Relaxed point defects in WN18 (P-3)

Each is one defect in a periodic cell, named by the atoms that it adds and removes. Nearby atoms may have rearranged, and its site needn't be the most stable one. Unless it was free, the lattice is the bulk crystal's, which may come from another functional.

One interstitial S atom (N108SW6, charge -2), loosely relaxed in r2SCAN+rVV10:
115
Lattice="9.2773 0 -7.2616 -4.6387 8.0344 -7.2616 4.6387 8.0344 7.2616" pbc="T T T"
N 7.933 4.571 -8.694
N 4.697 4.217 -8.577
N 5.105 5.356 -8.517
N 5.491 6.436 -8.519
N 2.713 7.932 -8.478
N 5.571 9.677 -8.459
N -0.277 6.919 -8.426
N 6.706 9.8 -8.37
N 6.078 12.885 -8.408
N 2.092 8.885 -8.324
N 7.911 9.887 -8.318
N 1.477 9.918 -8.219
S 8.826 1.192 -7.731
W 9.305 10.698 -7.204
W 0.045 5.373 -7.142
N 9.09 3.631 -6.377
N 8.011 1.651 -6.288
N 3.047 3.38 -6.293
N 7.861 6.057 -6.152
N 5.834 3.763 -6.149
N -1.375 6.192 -6.078
N 1.452 6.242 -6.099
N 7.262 7.107 -6.148
N 6.645 8.073 -6.063
N 4.644 11.798 -6.098
N 5.876 14.343 -6.139
N 7.085 14.396 -6.1
N 2.66 6.318 -6.015
N -2.069 7.181 -5.988
N 0.166 9.148 -5.978
N 9.568 9.16 -5.989
N 4.137 10.7 -6.032
N 7.811 11.261 -5.979
N 1.165 11.696 -5.994
N 8.226 14.477 -6.018
N 3.791 6.425 -5.88
N 3.689 9.651 -5.914
N 8.33 2.771 -5.796
N -2.749 8.09 -5.842
N 2.805 3.182 -5.131
N 10.271 8.762 -5.088
N 5.763 4.234 -5.043
N 0.797 9.037 -4.951
N -2.055 10.943 -5.023
N 10.365 12.442 -5.012
N 7.32 10.86 -4.949
N 1.079 12.26 -4.929
N 5.284 1.047 -4.837
N 10.906 8.325 -4.236
N 10.278 13.126 -4.093
N 2.526 3.009 -4.025
N 5.789 4.716 -3.994
N 1.386 8.886 -3.975
N 6.807 10.523 -3.977
N -2.562 10.687 -4.023
N 1.064 12.823 -3.925
N 5.798 0.783 -3.837
N 8.07 7.422 -3.381
N 3.527 14.912 -3.371
N 7.008 13.53 -3.256
N -1.217 7.441 -3.192
N 3.62 11.248 -3.169
N 11.776 5.53 -3.142
N 2.364 5.81 -3.147
N 8.179 2.766 -2.981
N 1.557 0.954 -2.461
N -1.336 3.795 -2.348
N 1.893 5.247 -2.26
N 8.46 7.119 -2.343
N 3.944 14.907 -2.3
N 11.234 5.231 -2.173
N -0.685 7.194 -2.196
N 3.568 11.807 -2.165
N 6.549 13.234 -2.243
N 8.134 3.519 -2.115
N 2.417 1.359 -1.816
N 11.138 8.613 -1.389
N 1.44 4.599 -1.342
N 5.643 6.393 -1.342
N 12.353 8.229 -1.282
N 3.342 1.776 -1.17
N 8.019 4.29 -1.188
N 5.157 5.366 -1.192
N 8.867 6.873 -1.237
N -0.12 6.986 -1.152
N 2.872 8.067 -1.218
N 7.89 9.732 -1.174
N 5.532 9.77 -1.163
N 6.125 12.88 -1.169
N 1.109 14.408 -1.154
N 4.609 4.292 -1.093
N 2.179 8.971 -1.103
N 6.681 9.783 -1.132
N 3.452 12.366 -1.099
N 0.569 13.401 -1.07
N 1.477 9.958 -1.034
N -0.029 12.35 -1.032
N 10.634 9.682 -0.928
W 9.326 10.668 -0.109
W 4.585 2.666 0.002
W 0.002 5.204 -0.022
W 9.162 5.378 0.018
N 1.485 5.995 1.066
N 2.676 6.146 1.125
N 7.698 6.142 1.073
N 3.066 3.216 1.175
N 3.809 6.317 1.245
N 7.091 7.177 1.24
N 4.706 11.791 1.224
N 3.731 9.65 1.335
N 4.19 10.695 1.259
N 1.244 11.735 1.28
N 9.349 9.283 1.386
N 6.498 8.133 1.457
N 3.253 11.085 4.031

One interstitial S atom (N108SW6, atomic moments summing to 1.6 μB), loosely relaxed in r2SCAN+rVV10:
115
Lattice="9.2773 0 -7.2616 -4.6387 8.0344 -7.2616 4.6387 8.0344 7.2616" pbc="T T T"
N 7.999 4.441 -8.634
N 5.601 6.494 -8.582
N 2.804 7.976 -8.565
N 5.489 9.902 -8.614
N -0.247 6.887 -8.466
N 4.619 4.364 -8.361
N 5.14 5.455 -8.445
N 2.141 8.903 -8.449
N 1.463 9.903 -8.381
N 6.617 9.894 -8.406
N 7.815 9.852 -8.252
N 6.228 12.991 -8.292
W 9.176 5.462 -7.409
W 4.614 2.727 -7.276
W 9.256 10.692 -7.213
W 4.754 13.545 -7.027
N 8.585 2.511 -6.644
N 7.727 6.209 -6.279
N 9.03 3.694 -6.229
N -1.456 6.149 -6.157
N 3.123 3.319 -6.07
N 1.384 6.189 -6.139
N 2.59 6.296 -6.093
N -2.094 7.18 -6.129
N 7.094 7.229 -6.115
N -2.724 8.132 -6.052
N 0.301 9.168 -6.055
N 4.143 10.736 -6.088
N 1.263 11.749 -6.122
N 4.675 11.826 -6.105
N 5.836 3.714 -6.011
N 3.724 6.431 -6.001
N 9.51 9.146 -5.962
N 3.678 9.693 -6.01
N 7.809 11.298 -5.954
N 6.453 8.159 -5.913
N 6.107 14.396 -5.908
N 7.326 14.398 -5.948
N 8.467 14.46 -5.885
N 8.34 1.684 -5.66
N 1.134 12.305 -5.053
N 2.682 2.931 -5.012
N 5.704 4.344 -4.987
N 0.88 8.977 -5.009
N 10.429 12.286 -4.968
N 5.328 1.001 -4.933
N 10.081 8.929 -4.918
N -1.674 10.862 -4.917
N 7.33 10.902 -4.917
S 9.111 3.686 -4.563
N 8.564 2.144 -4.458
N 2.217 2.603 -4.014
N 5.645 4.965 -4.02
N 1.419 8.731 -4.024
N 1.06 12.852 -4.045
N 10.408 12.863 -3.974
N 5.799 0.77 -3.91
N 10.61 8.662 -3.933
N -1.943 10.511 -3.855
N 6.826 10.571 -3.938
N -1.38 7.516 -3.365
N 2.475 5.523 -3.266
N 8.02 7.196 -3.254
N 11.595 5.464 -3.217
N 3.549 11.198 -3.241
N 7.111 13.543 -3.178
N 3.202 15.425 -3.178
N -0.837 7.258 -2.384
N -1.155 3.704 -2.324
N 1.949 5.198 -2.295
N 11.211 5.23 -2.154
N 8.501 7.04 -2.22
N 3.504 11.777 -2.248
N 6.596 13.197 -2.21
N 3.773 15.145 -2.22
N 7.655 3.943 -2.006
N 0.971 1.463 -1.521
N -0.243 7.024 -1.358
N 2.074 1.665 -1.296
N 1.443 4.801 -1.269
N 0.982 14.408 -1.266
N 5.623 6.431 -1.198
N 2.749 7.959 -1.229
N 12.043 8.013 -1.181
N 5.522 9.678 -1.244
N 3.398 12.361 -1.195
N 6.104 12.787 -1.184
N 3.263 1.83 -1.122
N 4.594 4.31 -1.138
N 8.084 4.479 -1.118
N 5.13 5.398 -1.14
N 8.999 6.939 -1.122
N 2.073 8.877 -1.117
N 11.378 8.941 -1.091
N 6.656 9.799 -1.149
N 1.384 9.872 -1.053
N 7.864 9.896 -1.107
N 10.701 9.945 -1.055
N -0.058 12.304 -1.062
N 0.492 13.381 -1.141
W 4.655 2.66 -0.061
W 4.623 13.366 0.042
N 1.261 6.155 1.114
N 4.628 11.734 1.135
N 3.185 3.22 1.22
N 2.473 6.185 1.198
N 9.465 9.209 1.242
N 4.088 10.649 1.186
N 1.239 11.701 1.239
N 3.609 6.262 1.319
N 7.921 6.325 1.288
N 7.16 7.259 1.301
N 3.605 9.616 1.289
N 6.425 8.144 1.363
N 3.535 11.037 4.031

One interstitial S atom (N108SW6, charge +2), loosely relaxed in r2SCAN+rVV10:
115
Lattice="9.2773 0 -7.2616 -4.6387 8.0344 -7.2616 4.6387 8.0344 7.2616" pbc="T T T"
N 8.021 4.442 -8.647
N 5.609 6.457 -8.596
N 2.842 7.899 -8.593
N 5.456 9.929 -8.593
N 5.127 5.426 -8.46
N -0.23 6.875 -8.455
N 4.59 4.344 -8.372
N 2.19 8.828 -8.442
N 6.59 9.923 -8.404
N 1.522 9.835 -8.341
N 7.789 9.885 -8.269
N 6.137 12.939 -8.304
W 0.068 10.635 -7.321
W -0.03 5.324 -7.19
W 9.244 10.72 -7.223
W 4.83 13.581 -6.962
N 8.596 2.475 -6.659
N 7.743 6.19 -6.341
N 9.024 3.629 -6.214
N 3.109 3.301 -6.072
N -1.452 6.188 -6.126
N 1.394 6.167 -6.112
N 2.601 6.267 -6.088
N -2.09 7.217 -6.105
N 7.063 7.165 -6.091
N 1.283 11.739 -6.13
N 4.753 11.879 -6.072
N 5.832 3.692 -6.041
N 3.737 6.397 -6.01
N -2.72 8.172 -6.028
N 0.321 9.161 -6.011
N 9.482 9.16 -5.98
N 3.743 9.751 -5.958
N 4.213 10.789 -6.042
N 7.798 11.324 -5.956
N 6.178 14.421 -5.924
N 7.396 14.45 -5.856
N 6.404 8.066 -5.844
N 8.32 1.622 -5.694
N 8.526 14.529 -5.726
N 1.106 12.297 -5.064
N 2.642 2.887 -5.037
N 5.775 4.314 -5.006
N 0.916 8.941 -4.981
N -1.743 10.937 -4.963
N 10.475 12.27 -4.968
N 5.307 1.023 -4.932
N 10.052 8.931 -4.937
N 7.345 10.874 -4.926
S 9.092 3.595 -4.572
N 8.527 2.088 -4.486
N 2.155 2.536 -4.056
N 0.985 12.847 -4.063
N 5.809 4.931 -4.033
N 10.579 8.649 -3.955
N 1.462 8.665 -4.008
N 6.867 10.488 -3.955
N 10.507 12.827 -3.962
N 5.796 0.828 -3.909
N -2.107 10.681 -3.897
N 2.637 5.415 -3.268
N -1.384 7.676 -3.331
N 11.541 5.579 -3.173
N 8.048 7.183 -3.175
N 3.508 11.257 -3.239
N 7.021 13.454 -3.196
N 3.253 15.357 -3.199
N -0.864 7.354 -2.364
N -1.14 3.646 -2.298
N 2.025 5.186 -2.325
N 3.47 11.812 -2.232
N 6.54 13.13 -2.203
N 3.811 15.105 -2.226
N 11.15 5.278 -2.139
N 8.533 7.037 -2.145
N 7.619 3.851 -1.963
N 1.015 1.46 -1.507
N 2.126 1.63 -1.293
N 1.412 4.928 -1.313
N -0.288 7.082 -1.329
N 5.491 9.634 -1.258
N 4.635 4.235 -1.175
N 5.643 6.368 -1.17
N 2.706 7.965 -1.223
N 6.624 9.762 -1.157
N 3.373 12.369 -1.163
N 6.086 12.748 -1.15
N 0.991 14.44 -1.239
N 3.321 1.76 -1.124
N 8.054 4.43 -1.118
N 5.156 5.329 -1.144
N 12.03 7.997 -1.138
N 2.042 8.894 -1.121
N 11.358 8.923 -1.074
N 1.361 9.894 -1.067
N 7.832 9.868 -1.106
N 10.677 9.924 -1.059
N -0.083 12.349 -1.057
N 0.486 13.419 -1.127
N 9.045 6.953 -1.047
W -0.112 5.512 -0.218
W 9.213 10.746 -0.03
N 1.232 6.135 1.085
N 3.195 3.208 1.171
N 2.449 6.163 1.167
N 9.429 9.189 1.243
N 4.061 10.638 1.206
N 1.233 11.709 1.224
N 4.587 11.731 1.178
N 3.581 6.244 1.293
N 7.969 6.253 1.3
N 7.156 7.159 1.302
N 3.593 9.596 1.289
N 6.383 7.996 1.375
N 3.544 10.939 4.094

One interstitial S atom (N108SW6, charge -1, atomic moments summing to 0.8 μB), loosely relaxed in r2SCAN+rVV10:
115
Lattice="9.2773 0 -7.2616 -4.6387 8.0344 -7.2616 4.6387 8.0344 7.2616" pbc="T T T"
N 7.999 4.44 -8.621
N 5.6 6.5 -8.58
N 2.8 7.97 -8.566
N 5.492 9.892 -8.626
N -0.254 6.886 -8.465
N 2.14 8.901 -8.453
N 4.618 4.369 -8.356
N 5.139 5.46 -8.442
N 1.46 9.9 -8.398
N 6.621 9.886 -8.417
N 7.818 9.848 -8.263
N 6.234 13 -8.305
W 9.179 5.441 -7.37
W 4.616 2.727 -7.268
W 9.263 10.681 -7.217
W 4.742 13.531 -7.05
N 8.577 2.505 -6.65
N 9.025 3.703 -6.225
N -1.458 6.144 -6.151
N 7.724 6.208 -6.247
N 3.116 3.316 -6.067
N 1.382 6.193 -6.136
N 2.588 6.3 -6.086
N -2.094 7.177 -6.118
N 7.103 7.239 -6.113
N 0.304 9.16 -6.059
N 4.136 10.724 -6.107
N 1.279 11.749 -6.119
N 4.671 11.812 -6.133
N 5.826 3.723 -6.005
N 3.722 6.435 -5.99
N -2.722 8.131 -6.037
N 9.518 9.14 -5.961
N 3.669 9.683 -6.019
N 7.807 11.292 -5.963
N 7.319 14.384 -5.96
N 6.464 8.177 -5.926
N 6.101 14.382 -5.917
N 8.461 14.445 -5.899
N 8.331 1.685 -5.663
N 2.684 2.925 -5.007
N 5.689 4.357 -4.984
N 0.876 8.982 -5.009
N 1.15 12.303 -5.05
N 10.421 12.283 -4.967
N 5.33 0.988 -4.931
N 10.085 8.927 -4.915
N -1.685 10.878 -4.91
N 7.327 10.905 -4.924
N 8.544 2.13 -4.463
S 9.101 3.692 -4.547
N 2.223 2.593 -4.008
N 5.619 4.983 -4.021
N 1.418 8.746 -4.021
N 1.081 12.852 -4.041
N 10.389 12.857 -3.97
N 5.794 0.744 -3.908
N 10.612 8.663 -3.927
N 6.822 10.581 -3.943
N -1.976 10.546 -3.848
N -1.37 7.49 -3.365
N 2.447 5.504 -3.257
N 11.592 5.48 -3.232
N 8.005 7.229 -3.247
N 3.565 11.199 -3.246
N 7.11 13.543 -3.182
N 3.194 15.423 -3.175
N -0.822 7.237 -2.382
N -1.157 3.715 -2.318
N 1.937 5.174 -2.277
N 3.513 11.774 -2.252
N 11.212 5.241 -2.168
N 8.492 7.057 -2.219
N 6.597 13.199 -2.212
N 3.765 15.144 -2.218
N 7.626 3.972 -2.035
N 0.962 1.453 -1.507
N -0.225 7.005 -1.361
N 2.067 1.66 -1.287
N 0.986 14.401 -1.265
N 1.453 4.758 -1.248
N 5.631 6.448 -1.189
N 2.762 7.953 -1.238
N 12.051 8.027 -1.18
N 5.526 9.687 -1.243
N 3.398 12.354 -1.197
N 6.107 12.792 -1.184
N 3.256 1.831 -1.126
N 4.609 4.324 -1.136
N 8.081 4.485 -1.143
N 5.139 5.412 -1.135
N 8.998 6.942 -1.127
N 2.085 8.869 -1.122
N 11.384 8.954 -1.088
N 6.661 9.807 -1.148
N 1.395 9.863 -1.056
N 7.869 9.899 -1.109
N 10.701 9.954 -1.054
N -0.052 12.295 -1.077
N 0.496 13.372 -1.146
W 4.652 2.669 -0.056
W 4.619 13.367 0.041
N 1.278 6.162 1.123
N 4.632 11.731 1.136
N 3.183 3.223 1.225
N 2.488 6.199 1.204
N 9.476 9.208 1.242
N 4.092 10.647 1.19
N 1.242 11.705 1.238
N 3.625 6.276 1.323
N 7.924 6.322 1.285
N 7.168 7.259 1.3
N 3.611 9.613 1.295
N 6.44 8.151 1.365
N 3.533 11.054 4.03

One interstitial S atom (N108SW6, charge +1, atomic moments summing to 0.8 μB), loosely relaxed in r2SCAN+rVV10:
115
Lattice="9.2773 0 -7.2616 -4.6387 8.0344 -7.2616 4.6387 8.0344 7.2616" pbc="T T T"
N 7.998 4.445 -8.622
N 5.603 6.494 -8.585
N 2.812 7.972 -8.572
N 5.481 9.921 -8.602
N -0.243 6.888 -8.474
N 2.149 8.898 -8.455
N 4.619 4.365 -8.364
N 5.14 5.455 -8.449
N 1.469 9.9 -8.386
N 6.611 9.902 -8.399
N 6.146 12.956 -8.31
N 7.808 9.85 -8.249
W 9.162 5.474 -7.413
W 4.61 2.731 -7.284
W 9.257 10.695 -7.215
W 4.789 13.577 -6.997
N 8.585 2.504 -6.635
N 7.726 6.221 -6.293
N 9.027 3.682 -6.217
N -1.45 6.161 -6.158
N 3.126 3.316 -6.074
N 1.388 6.187 -6.142
N 2.595 6.295 -6.098
N -2.087 7.192 -6.13
N 7.078 7.227 -6.104
N 0.311 9.17 -6.055
N 4.171 10.777 -6.073
N 1.273 11.753 -6.142
N 4.703 11.87 -6.094
N 5.837 3.709 -6.014
N 3.728 6.433 -6.005
N -2.717 8.145 -6.049
N 9.503 9.151 -5.959
N 3.707 9.736 -5.992
N 7.808 11.315 -5.958
N 6.431 8.15 -5.893
N 6.138 14.418 -5.929
N 7.359 14.439 -5.919
N 8.494 14.512 -5.834
N 8.373 1.659 -5.659
N 1.128 12.305 -5.07
N 2.679 2.922 -5.021
N 5.713 4.344 -4.991
N 0.89 8.971 -5.011
N 10.442 12.289 -4.975
N 5.336 1.012 -4.941
N 10.075 8.926 -4.918
N -1.667 10.862 -4.916
N 7.337 10.905 -4.921
S 9.146 3.65 -4.56
N 8.613 2.111 -4.454
N 1.041 12.85 -4.062
N 2.208 2.589 -4.027
N 5.661 4.971 -4.027
N 1.428 8.715 -4.027
N 10.431 12.865 -3.98
N 5.821 0.793 -3.922
N 10.604 8.649 -3.935
N -1.939 10.517 -3.853
N 6.839 10.561 -3.944
N 2.483 5.492 -3.265
N -1.379 7.537 -3.349
N 11.551 5.436 -3.221
N 8.025 7.201 -3.218
N 3.544 11.213 -3.249
N 7.097 13.538 -3.19
N 3.226 15.41 -3.201
N -0.843 7.27 -2.37
N -1.155 3.704 -2.311
N 1.947 5.191 -2.294
N 3.501 11.786 -2.253
N 11.162 5.216 -2.162
N 8.508 7.049 -2.187
N 6.588 13.193 -2.218
N 3.789 15.138 -2.236
N 7.595 3.948 -2.028
N 0.967 1.462 -1.52
N 2.072 1.658 -1.297
N 1.422 4.834 -1.262
N -0.251 7.032 -1.34
N 0.987 14.412 -1.264
N 5.616 6.417 -1.182
N 2.742 7.959 -1.231
N 12.029 8.001 -1.169
N 5.521 9.671 -1.248
N 6.655 9.796 -1.154
N 3.397 12.364 -1.196
N 6.102 12.785 -1.189
N 3.262 1.816 -1.121
N 4.577 4.3 -1.149
N 8.041 4.462 -1.144
N 5.115 5.387 -1.138
N 9.015 6.956 -1.088
N 2.068 8.879 -1.119
N 11.372 8.936 -1.087
N 1.38 9.874 -1.054
N 7.864 9.894 -1.11
N 10.702 9.944 -1.058
N -0.071 12.315 -1.066
N 0.49 13.387 -1.142
W 4.657 2.647 -0.066
W 4.622 13.366 0.04
N 1.244 6.149 1.12
N 4.623 11.737 1.137
N 3.192 3.217 1.221
N 2.458 6.184 1.202
N 9.459 9.203 1.237
N 4.086 10.651 1.187
N 1.24 11.705 1.23
N 3.592 6.268 1.326
N 7.927 6.284 1.273
N 7.155 7.219 1.286
N 3.608 9.615 1.289
N 6.413 8.089 1.358
N 3.535 11.036 4.046
